Relaxed point defects in Sc2O3 (R-3c)

Each is one defect in a periodic cell, named by the atoms that it adds and removes. Nearby atoms may have rearranged, and its site needn't be the most stable one. Unless it was free, the lattice is the bulk crystal's, which may come from another functional.

N in place of one O atom (NO113Sc76, atomic moments summing to 0.7 μB), relaxed in r2SCAN:
190
Lattice="0 0 -14.2216 7.999 10.7758 4.7405 13.3316 -1.5394 -4.7405" pbc="T T T"
O 14.405 0.022 -17.808
Sc 13.311 -1.49 -16.922
Sc 10.646 0.002 -16.274
O 7.199 -0.157 -15.408
O 12.505 -0.159 -15.406
O 9.862 1.701 -15.409
O 15.204 1.7 -15.421
O 12.261 3.07 -15.408
O 15.2 4.459 -15.408
Sc 13.336 1.519 -14.554
Sc 7.997 1.54 -14.543
Sc 15.998 6.154 -14.542
Sc 10.67 3.072 -13.902
Sc 15.999 3.071 -13.906
Sc 18.661 7.698 -13.9
O 14.139 0.128 -13.066
O 3.483 0.175 -13.057
O 3.465 2.946 -13.068
O 8.795 0.159 -13.039
O 6.407 1.543 -13.039
O 11.743 1.53 -13.04
O 8.8 2.922 -13.037
O 14.13 2.908 -13.041
O 11.461 4.77 -13.031
O 16.796 4.771 -13.04
O 14.403 6.15 -13.037
O 16.792 7.535 -13.037
O 19.438 9.403 -13.041
Sc 5.345 -0.003 -12.17
Sc 10.663 -0.002 -12.174
Sc 8.003 4.619 -12.17
Sc 13.332 4.609 -12.175
Sc 15.991 9.234 -12.175
Sc 2.712 1.577 -11.578
Sc 8.003 1.544 -11.532
Sc 13.333 1.532 -11.54
Sc 5.337 6.158 -11.529
Sc 10.667 6.159 -11.523
Sc 15.994 6.153 -11.534
N 1.614 0 -10.666
O 6.939 0.001 -10.667
O 12.262 -0.005 -10.672
O 4.562 1.389 -10.674
O 9.872 1.382 -10.668
O 15.201 1.375 -10.677
O 7.209 3.243 -10.666
O 12.538 3.228 -10.669
O 4.262 4.616 -10.673
O 9.596 4.62 -10.663
O 14.925 4.613 -10.67
O 7.207 6.007 -10.663
O 12.537 5.996 -10.666
O 17.86 5.993 -10.668
O 9.868 7.86 -10.655
O 15.196 7.852 -10.669
O 12.26 9.238 -10.665
O 17.581 9.235 -10.669
Sc 5.341 3.084 -9.803
Sc 10.668 3.079 -9.803
Sc 15.998 3.075 -9.81
Sc 8 7.702 -9.792
Sc 13.33 7.696 -9.803
Sc 18.645 7.692 -9.805
Sc 5.344 0.005 -9.162
Sc 10.665 0 -9.16
Sc 8.004 4.624 -9.158
Sc 13.332 4.618 -9.162
Sc 10.669 9.249 -9.154
Sc 15.995 9.238 -9.163
O 3.484 -0.176 -8.275
O 8.799 -0.157 -8.294
O 14.127 -0.158 -8.297
O 6.136 1.701 -8.297
O 11.46 1.699 -8.299
O 3.74 3.07 -8.302
O 9.073 3.082 -8.296
O 14.405 3.08 -8.304
O 6.134 4.463 -8.297
O 11.462 4.465 -8.297
O 16.793 4.46 -8.302
O 8.797 6.326 -8.293
O 14.127 6.314 -8.297
O 6.408 7.704 -8.294
O 11.737 7.703 -8.294
O 17.06 7.695 -8.297
O 8.808 9.106 -8.268
O 14.13 9.076 -8.298
O 19.438 9.068 -8.295
Sc 2.67 1.526 -7.438
Sc 8.002 1.542 -7.431
Sc 13.331 1.544 -7.44
Sc 5.336 6.159 -7.433
Sc 10.665 6.165 -7.428
Sc 15.997 6.157 -7.434
Sc 13.329 -1.536 -6.789
Sc 5.331 3.077 -6.792
Sc 10.665 3.082 -6.792
Sc 16 3.084 -6.797
Sc 8.002 7.715 -6.781
Sc 13.336 7.695 -6.792
Sc 18.66 7.696 -6.788
O 1.865 0.157 -5.922
O 7.198 0.16 -5.927
O 12.528 0.164 -5.933
O 4.26 1.537 -5.926
O 9.592 1.544 -5.927
O 14.923 1.548 -5.942
O 7.2 2.923 -5.928
O 12.536 2.93 -5.933
O 4.536 4.775 -5.929
O 9.865 4.777 -5.927
O 15.2 4.779 -5.927
O 6.927 6.164 -5.926
O 12.258 6.164 -5.919
O 17.59 6.157 -5.926
O 9.87 7.538 -5.912
O 15.203 7.539 -5.926
O 7.172 9.393 -5.929
O 12.559 9.389 -5.918
O 17.867 9.395 -5.922
Sc 5.331 -0.003 -5.061
Sc 10.66 0.003 -5.063
Sc 7.994 4.62 -5.064
Sc 13.333 4.625 -5.062
Sc 16 9.236 -5.059
Sc 10.711 9.198 -5.012
Sc 2.664 1.538 -4.422
Sc 7.993 1.543 -4.422
Sc 13.328 1.552 -4.433
Sc 10.659 6.141 -4.412
Sc 5.331 6.157 -4.421
Sc 15.997 6.162 -4.421
Sc 7.977 10.724 -4.412
O 3.733 -0.001 -3.555
O 9.058 0.003 -3.559
O 6.126 1.38 -3.559
O 11.461 1.381 -3.559
O 3.462 3.237 -3.562
O 8.795 3.238 -3.557
O 14.129 3.244 -3.561
O 6.403 4.619 -3.557
O 11.738 4.611 -3.555
O 17.072 4.627 -3.555
O 8.793 5.993 -3.551
O 14.131 6 -3.551
O 6.127 7.853 -3.554
O 16.795 7.856 -3.552
O 14.405 9.236 -3.55
O 19.735 9.237 -3.553
O 11.461 7.829 -3.522
O 9.071 9.215 -3.523
Sc 5.33 3.08 -2.698
Sc 10.664 3.075 -2.692
Sc 15.996 3.096 -2.698
Sc 7.993 7.686 -2.677
Sc 13.337 7.694 -2.679
Sc 18.663 7.699 -2.687
Sc 5.331 0.002 -2.05
Sc 7.999 4.615 -2.048
Sc 13.328 4.613 -2.047
Sc 10.659 9.226 -2.021
Sc 15.997 9.238 -2.047
O 1.867 -0.156 -1.187
O 4.535 1.703 -1.196
O 6.926 3.076 -1.189
O 4.54 4.466 -1.193
O 9.87 4.457 -1.184
O 7.202 6.309 -1.176
O 12.537 6.308 -1.175
O 17.868 6.315 -1.182
O 9.589 7.688 -1.166
O 14.927 7.697 -1.179
O 7.196 9.074 -1.176
O 12.534 9.071 -1.172
O 17.865 9.078 -1.185
Sc 2.661 1.55 -0.345
Sc 5.332 6.161 -0.32
Sc 10.666 6.15 -0.313
Sc 7.996 10.773 -0.318
Sc 5.339 3.083 0.312
Sc 7.999 7.694 0.332
Sc 13.33 7.692 0.33
O 6.133 4.778 1.185
O 9.074 6.157 1.195
O 6.129 7.54 1.191
O 11.462 7.536 1.194
O 8.795 9.394 1.189
O 14.124 9.394 1.188
Sc 10.664 9.236 2.055
O 6.93 9.241 3.562

One O vacancy (O47Sc32), loosely relaxed in r2SCAN:
79
Lattice="-5.3327 -9.2364 0 -10.6653 0 0 -5.3327 -3.0788 -9.4811" pbc="T T T"
Sc -16.001 -9.235 -9.158
Sc -10.66 -9.24 -9.157
Sc -8 -4.615 -9.169
Sc -13.329 -4.613 -9.144
O -14.931 -10.768 -8.29
O -9.585 -10.778 -8.288
O -17.876 -9.397 -8.291
O -12.53 -9.396 -8.293
O -15.199 -7.538 -8.294
O -9.865 -7.536 -8.296
O -12.259 -6.158 -8.294
O -6.922 -6.148 -8.296
O -15.199 -4.777 -8.295
O -9.866 -4.777 -8.298
O -12.526 -2.909 -8.297
O -7.214 -2.913 -8.292
Sc -13.328 -7.7 -7.432
Sc -7.993 -7.681 -7.435
Sc -10.659 -3.081 -7.431
Sc -5.329 -3.086 -7.432
Sc -18.658 -10.767 -6.788
Sc -13.326 -10.776 -6.789
Sc -10.663 -6.159 -6.791
Sc -15.984 -6.149 -6.784
O -16.796 -10.934 -5.923
O -11.453 -10.94 -5.919
O -14.126 -9.077 -5.922
O -8.785 -9.073 -5.928
O -17.065 -7.692 -5.928
O -11.732 -7.699 -5.923
O -14.116 -6.318 -5.924
O -8.792 -6.313 -5.929
O -11.464 -4.459 -5.929
O -6.122 -4.452 -5.934
O -9.069 -3.077 -5.926
Sc -15.996 -9.232 -5.06
Sc -10.65 -9.242 -5.069
Sc -13.324 -4.623 -5.063
Sc -7.991 -4.614 -5.063
Sc -13.325 -7.711 -4.416
Sc -7.998 -7.693 -4.42
Sc -10.661 -3.077 -4.42
Sc -5.331 -3.068 -4.419
O -12.255 -9.246 -3.557
O -6.927 -9.234 -3.559
O -15.197 -7.856 -3.556
O -9.866 -7.855 -3.558
O -12.543 -5.996 -3.559
O -7.199 -5.996 -3.558
O -9.599 -4.625 -3.56
O -4.254 -4.615 -3.566
O -12.525 -3.246 -3.554
O -7.215 -3.242 -3.56
O -9.867 -1.379 -3.553
O -4.535 -1.379 -3.556
Sc -10.668 -6.16 -2.693
Sc -5.327 -6.152 -2.696
Sc -8 -1.542 -2.682
Sc -2.663 -1.542 -2.708
Sc -16.002 -9.233 -2.051
Sc -8 -4.615 -2.052
Sc -10.663 -9.236 -2.049
Sc -13.331 -4.613 -2.047
O -14.132 -9.398 -1.182
O -8.792 -9.392 -1.191
O -11.461 -7.538 -1.186
O -6.129 -7.537 -1.183
O -14.405 -6.156 -1.185
O -9.076 -6.155 -1.184
O -11.462 -4.774 -1.183
O -6.128 -4.776 -1.188
O -8.792 -2.92 -1.179
O -3.467 -2.915 -1.191
O -11.737 -1.539 -1.189
O -6.404 -1.537 -1.182
Sc -13.331 -7.698 -0.327
Sc -7.998 -7.696 -0.32
Sc -10.663 -3.077 -0.322
Sc -5.335 -3.078 -0.321

One O vacancy (O47Sc32, charge +1, atomic moments summing to 0.5 μB), loosely relaxed in r2SCAN:
79
Lattice="-5.3327 -9.2364 0 -10.6653 0 0 -5.3327 -3.0788 -9.4811" pbc="T T T"
Sc -15.994 -9.232 -9.159
Sc -10.661 -9.237 -9.155
Sc -8.019 -4.622 -9.182
Sc -13.329 -4.618 -9.143
O -14.925 -10.769 -8.286
O -9.589 -10.79 -8.276
O -17.878 -9.387 -8.288
O -12.528 -9.403 -8.288
O -15.204 -7.535 -8.291
O -9.866 -7.533 -8.298
O -12.258 -6.161 -8.294
O -6.918 -6.127 -8.287
O -15.184 -4.763 -8.266
O -9.874 -4.778 -8.297
O -12.545 -2.91 -8.278
O -7.225 -2.92 -8.303
Sc -5.399 -3.078 -7.484
Sc -13.328 -7.699 -7.436
Sc -7.998 -7.647 -7.433
Sc -10.659 -3.085 -7.431
Sc -13.338 -10.767 -6.784
Sc -18.616 -10.694 -6.848
Sc -10.671 -6.164 -6.793
Sc -15.976 -6.15 -6.776
O -11.409 -10.965 -5.939
O -16.802 -10.93 -5.927
O -14.126 -9.081 -5.92
O -8.783 -9.069 -5.932
O -17.069 -7.686 -5.928
O -11.735 -7.704 -5.923
O -14.115 -6.322 -5.92
O -8.792 -6.309 -5.933
O -11.47 -4.461 -5.926
O -6.076 -4.427 -5.913
O -9.067 -3.077 -5.926
Sc -16.003 -9.226 -5.059
Sc -10.643 -9.242 -5.076
Sc -8.003 -4.623 -5.069
Sc -13.283 -4.695 -5.006
Sc -13.33 -7.744 -4.419
Sc -7.997 -7.693 -4.417
Sc -10.66 -3.071 -4.421
Sc -5.4 -3.077 -4.367
O -12.251 -9.265 -3.566
O -6.926 -9.231 -3.559
O -15.197 -7.858 -3.554
O -9.871 -7.857 -3.562
O -12.545 -6.003 -3.564
O -7.196 -5.989 -3.564
O -9.593 -4.624 -3.567
O -4.256 -4.602 -3.578
O -12.544 -3.245 -3.574
O -9.875 -1.377 -3.555
O -4.52 -1.393 -3.584
O -7.225 -3.234 -3.549
Sc -10.66 -6.161 -2.693
Sc -5.327 -6.156 -2.698
Sc -8.019 -1.534 -2.669
Sc -2.662 -1.538 -2.709
Sc -16.011 -9.232 -2.051
Sc -10.664 -9.24 -2.055
Sc -13.338 -4.603 -2.022
Sc -8.003 -4.618 -2.045
O -14.137 -9.398 -1.182
O -8.794 -9.392 -1.198
O -11.465 -7.541 -1.189
O -6.128 -7.534 -1.181
O -14.403 -6.155 -1.185
O -9.082 -6.156 -1.185
O -11.465 -4.77 -1.183
O -6.128 -4.777 -1.191
O -8.795 -2.92 -1.173
O -3.472 -2.913 -1.189
O -11.741 -1.54 -1.188
O -6.408 -1.534 -1.182
Sc -13.337 -7.708 -0.349
Sc -8.001 -7.693 -0.327
Sc -10.664 -3.072 -0.315
Sc -5.344 -3.079 -0.32

One O vacancy (O113Sc76, charge +2), relaxed in r2SCAN:
189
Lattice="0 0 -14.2216 7.999 10.7758 4.7405 13.3316 -1.5394 -4.7405" pbc="T T T"
O 14.431 -0.032 -17.718
Sc 10.665 0.009 -16.249
O 7.223 -0.163 -15.405
O 12.671 -0.23 -15.427
O 9.887 1.684 -15.391
O 15.224 1.715 -15.42
O 12.273 3.06 -15.403
O 15.202 4.465 -15.406
Sc 13.367 1.539 -14.552
Sc 8.01 1.533 -14.533
Sc 15.995 6.159 -14.544
Sc 10.685 3.074 -13.89
Sc 16.021 3.085 -13.893
Sc 18.639 7.661 -13.93
O 14.175 0.122 -13.091
O 11.761 1.502 -13.059
O 3.475 2.983 -13.063
O 3.437 0.169 -12.975
O 8.784 0.161 -13.024
O 6.402 1.544 -13.032
O 8.81 2.918 -13.03
O 14.144 2.904 -13.044
O 11.474 4.773 -13.035
O 16.816 4.782 -13.043
O 14.413 6.151 -13.039
O 16.793 7.534 -13.043
O 19.407 9.374 -13.044
Sc 21.2 9.23 -12.294
Sc 5.354 -0.014 -12.169
Sc 8.025 4.626 -12.171
Sc 13.344 4.611 -12.174
Sc 16.012 9.234 -12.172
Sc 10.633 0.036 -12.137
Sc 2.804 1.748 -11.671
Sc 13.344 1.536 -11.535
Sc 7.991 1.558 -11.523
Sc 5.367 6.164 -11.535
Sc 10.682 6.161 -11.523
Sc 16.005 6.151 -11.536
O 6.919 0.007 -10.665
O 12.268 -0.004 -10.677
O 4.535 1.397 -10.669
O 9.867 1.386 -10.657
O 15.214 1.372 -10.679
O 12.548 3.223 -10.674
O 7.213 3.255 -10.663
O 4.275 4.625 -10.678
O 9.611 4.622 -10.66
O 14.94 4.608 -10.672
O 7.224 6.015 -10.656
O 12.552 5.992 -10.668
O 17.885 6 -10.674
O 15.22 7.855 -10.667
O 12.273 9.246 -10.651
O 17.623 9.232 -10.664
O 9.884 7.861 -10.649
Sc 13.335 -1.532 -9.792
Sc 5.357 3.102 -9.789
Sc 10.681 3.081 -9.797
Sc 16.014 3.072 -9.809
Sc 8.016 7.7 -9.791
Sc 13.35 7.69 -9.81
Sc 18.662 7.672 -9.819
Sc 5.35 0.017 -9.163
Sc 8.025 4.624 -9.155
Sc 13.353 4.61 -9.164
Sc 10.693 9.228 -9.153
Sc 16.012 9.232 -9.16
Sc 10.67 0 -9.146
Sc 21.196 9.237 -9.033
O 3.434 -0.169 -8.358
O 8.799 -0.152 -8.296
O 14.143 -0.16 -8.288
O 6.14 1.702 -8.297
O 11.477 1.69 -8.288
O 3.755 3.084 -8.295
O 9.088 3.082 -8.291
O 14.421 3.07 -8.293
O 6.152 4.464 -8.292
O 11.486 4.451 -8.292
O 16.813 4.452 -8.301
O 8.815 6.33 -8.285
O 14.146 6.311 -8.301
O 6.432 7.732 -8.267
O 11.757 7.689 -8.295
O 17.096 7.681 -8.32
O 14.143 9.075 -8.296
O 19.402 9.097 -8.286
O 8.849 9.11 -8.235
Sc 2.689 1.545 -7.436
Sc 8.01 1.546 -7.427
Sc 13.346 1.536 -7.426
Sc 10.692 6.147 -7.436
Sc 16.017 6.149 -7.447
Sc 5.354 6.161 -7.431
Sc 5.344 3.079 -6.784
Sc 10.684 3.067 -6.79
Sc 16.017 3.077 -6.793
Sc 8.035 7.691 -6.776
Sc 13.358 7.678 -6.804
Sc 18.666 7.697 -6.781
O 12.557 0.141 -5.893
O 1.871 0.164 -5.93
O 7.218 0.161 -5.917
O 4.271 1.525 -5.939
O 9.606 1.541 -5.918
O 14.943 1.531 -5.913
O 7.209 2.915 -5.922
O 12.551 2.904 -5.91
O 4.555 4.782 -5.926
O 9.877 4.764 -5.925
O 15.221 4.776 -5.931
O 6.944 6.167 -5.922
O 12.274 6.152 -5.915
O 17.608 6.159 -5.939
O 9.894 7.518 -5.91
O 15.223 7.544 -5.94
O 12.533 9.382 -5.925
O 17.871 9.396 -5.917
O 7.336 9.459 -5.901
Sc 5.351 0 -5.057
Sc 10.665 0.005 -5.067
Sc 7.995 4.608 -5.065
Sc 13.363 4.609 -5.067
Sc 16.003 9.244 -5.062
Sc 10.801 9.03 -4.922
Sc 2.677 1.537 -4.418
Sc 8.009 1.54 -4.412
Sc 13.354 1.538 -4.406
Sc 10.666 6.052 -4.42
Sc 5.349 6.154 -4.417
Sc 16.009 6.179 -4.437
O 3.749 -0.001 -3.552
O 6.141 1.378 -3.553
O 3.477 3.231 -3.559
O 8.813 3.236 -3.553
O 14.145 3.239 -3.554
O 6.419 4.616 -3.557
O 11.757 4.579 -3.551
O 17.097 4.654 -3.563
O 8.808 5.989 -3.556
O 14.146 5.992 -3.553
O 6.163 7.878 -3.582
O 16.801 7.866 -3.56
O 14.4 9.242 -3.557
O 19.747 9.237 -3.553
O 9.097 9.265 -3.613
O 9.095 0.013 -3.531
O 11.499 1.347 -3.523
O 11.472 7.794 -3.53
Sc 5.345 3.078 -2.7
Sc 10.672 3.055 -2.68
Sc 16.003 3.186 -2.691
Sc 8.021 7.694 -2.704
Sc 13.376 7.685 -2.668
Sc 18.669 7.7 -2.701
Sc 16.009 9.248 -2.05
Sc 5.353 -0.003 -2.048
Sc 8.016 4.618 -2.048
Sc 13.321 4.613 -2.045
Sc 10.668 9.254 -1.996
O 1.874 -0.167 -1.177
O 4.545 1.692 -1.176
O 6.942 3.075 -1.185
O 9.887 4.449 -1.183
O 4.558 4.463 -1.191
O 7.218 6.331 -1.201
O 12.547 6.315 -1.181
O 17.871 6.314 -1.191
O 9.61 7.702 -1.197
O 14.933 7.704 -1.185
O 7.227 9.096 -1.216
O 12.539 9.083 -1.19
O 17.875 9.08 -1.191
Sc 2.673 1.52 -0.374
Sc 5.352 6.169 -0.33
Sc 10.676 6.152 -0.316
Sc 5.378 3.099 0.298
Sc 8.014 7.703 0.317
Sc 13.34 7.696 0.334
O 6.154 4.79 1.179
O 9.087 6.166 1.183
O 11.473 7.54 1.191
O 6.149 7.551 1.178
O 8.81 9.396 1.182
O 14.142 9.394 1.19
Sc 10.677 9.236 2.053
Sc 8.004 10.768 2.688
O 6.94 9.239 3.572
